Relaxed structures: LaPd4Zn

In LaPd4Zn, every Pd atom was replaced by Ni, Ag or Pt. Each began in the structure of LaPd4Zn, and the atoms and the lattice relaxed within its symmetry.

LaPd4Zn (Cmmm), relaxed in LDA (VASP):
{"group": "Cmmm", "cell": {"a": 5.438, "b": 8.63, "c": 4.388}, "sites": [["La", "2a", 0, 0, 0], ["Pd", "4f", 0.25, 0.25, 0.5], ["Pd", "4i", 0, 0.3375, 0], ["Zn", "2c", 0, 0.5, 0.5]]}

LaPd4Zn (Cmmm), relaxed in SCAN+rVV10 (VASP):
{"group": "Cmmm", "cell": {"a": 5.505, "b": 8.723, "c": 4.431}, "sites": [["La", "2a", 0, 0, 0], ["Pd", "4f", 0.25, 0.25, 0.5], ["Pd", "4i", 0, 0.338, 0], ["Zn", "2c", 0, 0.5, 0.5]]}

LaNi4Zn (Cmmm), relaxed in PBEsol (our DFT code):
{"group": "Cmmm", "cell": {"a": 4.979, "b": 8.56, "c": 3.995}, "sites": [["La", "2a", 0, 0, 0], ["Ni", "4f", 0.25, 0.25, 0.5], ["Ni", "4i", 0, 0.3236, 0], ["Zn", "2c", 0, 0.5, 0.5]]}

LaNi4Zn (Cmmm), relaxed in LDA (VASP):
{"group": "Cmmm", "cell": {"a": 4.936, "b": 8.446, "c": 3.956}, "sites": [["La", "2a", 0, 0, 0], ["Ni", "4f", 0.25, 0.25, 0.5], ["Ni", "4i", 0, 0.3241, 0], ["Zn", "2c", 0, 0.5, 0.5]]}

LaNi4Zn (Cmmm), relaxed in SCAN+rVV10 (VASP):
{"group": "Cmmm", "cell": {"a": 4.968, "b": 8.551, "c": 4.002}, "sites": [["La", "2a", 0, 0, 0], ["Ni", "4f", 0.25, 0.25, 0.5], ["Ni", "4i", 0, 0.3206, 0], ["Zn", "2c", 0, 0.5, 0.5]]}

LaNi4Zn (Cmmm), relaxed in HSE06 (our DFT code):
{"group": "Cmmm", "cell": {"a": 5.076, "b": 8.544, "c": 4.039}, "sites": [["La", "2a", 0, 0, 0], ["Ni", "4f", 0.25, 0.25, 0.5], ["Ni", "4i", 0, 0.3251, 0], ["Zn", "2c", 0, 0.5, 0.5]]}

LaAg4Zn (Cmmm), relaxed in PBEsol (our DFT code):
{"group": "Cmmm", "cell": {"a": 5.658, "b": 9.282, "c": 4.537}, "sites": [["Ag", "4f", 0.25, 0.25, 0.5], ["Ag", "4i", 0, 0.3421, 0], ["La", "2a", 0, 0, 0], ["Zn", "2c", 0, 0.5, 0.5]]}

LaAg4Zn (Cmmm), relaxed in LDA (VASP):
{"group": "Cmmm", "cell": {"a": 5.596, "b": 9.179, "c": 4.48}, "sites": [["Ag", "4f", 0.25, 0.25, 0.5], ["Ag", "4i", 0, 0.3421, 0], ["La", "2a", 0, 0, 0], ["Zn", "2c", 0, 0.5, 0.5]]}

LaAg4Zn (Cmmm), relaxed in SCAN+rVV10 (VASP):
{"group": "Cmmm", "cell": {"a": 5.692, "b": 9.306, "c": 4.536}, "sites": [["Ag", "4f", 0.25, 0.25, 0.5], ["Ag", "4i", 0, 0.3426, 0], ["La", "2a", 0, 0, 0], ["Zn", "2c", 0, 0.5, 0.5]]}

LaAg4Zn (Cmmm), relaxed in HSE06 (our DFT code):
{"group": "Cmmm", "cell": {"a": 5.763, "b": 9.465, "c": 4.637}, "sites": [["Ag", "4f", 0.25, 0.25, 0.5], ["Ag", "4i", 0, 0.342, 0], ["La", "2a", 0, 0, 0], ["Zn", "2c", 0, 0.5, 0.5]]}

LaPt4Zn (Cmmm), relaxed in LDA (VASP):
{"group": "Cmmm", "cell": {"a": 5.449, "b": 8.845, "c": 4.381}, "sites": [["La", "2a", 0, 0, 0], ["Pt", "4f", 0.25, 0.25, 0.5], ["Pt", "4i", 0, 0.3349, 0], ["Zn", "2c", 0, 0.5, 0.5]]}

LaPt4Zn (Cmmm), relaxed in SCAN+rVV10 (VASP):
{"group": "Cmmm", "cell": {"a": 5.461, "b": 8.931, "c": 4.343}, "sites": [["La", "2a", 0, 0, 0], ["Pt", "4f", 0.25, 0.25, 0.5], ["Pt", "4i", 0, 0.3343, 0], ["Zn", "2c", 0, 0.5, 0.5]]}

LaNi4Zn (Cmmm), held on the lattice of LaPd4Zn, relaxed in r2SCAN (our DFT code):
{"group": "Cmmm", "cell": {"a": 5.552, "b": 8.748, "c": 4.466}, "sites": [["La", "2a", 0, 0, 0], ["Ni", "4f", 0.25, 0.25, 0.5], ["Ni", "4i", 0, 0.3127, 0], ["Zn", "2c", 0, 0.5, 0.5]]}

LaNi4Zn (Cmmm), held on the lattice of LaPd4Zn, relaxed in PBEsol (our DFT code):
{"group": "Cmmm", "cell": {"a": 5.483, "b": 8.706, "c": 4.427}, "sites": [["La", "2a", 0, 0, 0], ["Ni", "4f", 0.25, 0.25, 0.5], ["Ni", "4i", 0, 0.3151, 0], ["Zn", "2c", 0, 0.5, 0.5]]}

LaNi4Zn (Cmmm), held on the lattice of LaPd4Zn, relaxed in LDA (VASP):
{"group": "Cmmm", "cell": {"a": 5.438, "b": 8.63, "c": 4.388}, "sites": [["La", "2a", 0, 0, 0], ["Ni", "4f", 0.25, 0.25, 0.5], ["Ni", "4i", 0, 0.3148, 0], ["Zn", "2c", 0, 0.5, 0.5]]}

LaNi4Zn (Cmmm), held on the lattice of LaPd4Zn, relaxed in SCAN+rVV10 (VASP):
{"group": "Cmmm", "cell": {"a": 5.506, "b": 8.723, "c": 4.431}, "sites": [["La", "2a", 0, 0, 0], ["Ni", "4f", 0.25, 0.25, 0.5], ["Ni", "4i", 0, 0.3126, 0], ["Zn", "2c", 0, 0.5, 0.5]]}

LaNi4Zn (Cmmm), held on the lattice of LaPd4Zn, relaxed in HSE06 (our DFT code):
{"group": "Cmmm", "cell": {"a": 5.579, "b": 8.752, "c": 4.479}, "sites": [["La", "2a", 0, 0, 0], ["Ni", "4f", 0.25, 0.25, 0.5], ["Ni", "4i", 0, 0.3204, 0], ["Zn", "2c", 0, 0.5, 0.5]]}
